Relaxed structures: Na4MgTe2Cl2

A uniaxial stress strained Na4MgTe2Cl2 along [110]. Positive strain is tensile. Indices refer to the conventional cell of the ordered crystal (I4/mmm). The atoms and the rest of the lattice relaxed, so that the only stress is the imposed one.

Na4MgTe2Cl2 (I4/mmm), -0.75% uniaxial strain along [110], relaxed in PBE:
{"group": "Fmmm", "cell": {"a": 8.268, "b": 8.34, "c": 13.748}, "sites": [["Cl", "8i", 0, 0, 0.2863], ["Mg", "4b", 0, 0, 0.5], ["Na", "8f", 0.25, 0.25, 0.25], ["Na", "8i", 0, 0, 0.0973], ["Te", "8e", 0.25, 0.25, 0]]}

Na4MgTe2Cl2 (I4/mmm), -1.5% uniaxial strain along [110], relaxed in PBE:
{"group": "Fmmm", "cell": {"a": 8.206, "b": 8.351, "c": 13.796}, "sites": [["Cl", "8i", 0, 0, 0.2856], ["Mg", "4b", 0, 0, 0.5], ["Na", "8f", 0.25, 0.25, 0.25], ["Na", "8i", 0, 0, 0.0972], ["Te", "8e", 0.25, 0.25, 0]]}

Na4MgTe2Cl2 (I4/mmm), -2.25% uniaxial strain along [110], relaxed in PBE (doubtful):
{"group": "Fmmm", "cell": {"a": 8.143, "b": 8.363, "c": 13.843}, "sites": [["Cl", "8i", 0, 0, 0.285], ["Mg", "4b", 0, 0, 0.5], ["Na", "8f", 0.25, 0.25, 0.25], ["Na", "8i", 0, 0, 0.097], ["Te", "8e", 0.25, 0.25, 0]]}

Na4MgTe2Cl2 (I4/mmm), -2.25% uniaxial strain along [110], other dimensions held, relaxed in PBE:
{"group": "Fmmm", "cell": {"a": 8.143, "b": 8.33, "c": 13.699}, "sites": [["Cl", "8i", 0, 0, 0.2865], ["Mg", "4b", 0, 0, 0.5], ["Na", "8f", 0.25, 0.25, 0.25], ["Na", "8i", 0, 0, 0.0973], ["Te", "8e", 0.25, 0.25, 0]]}
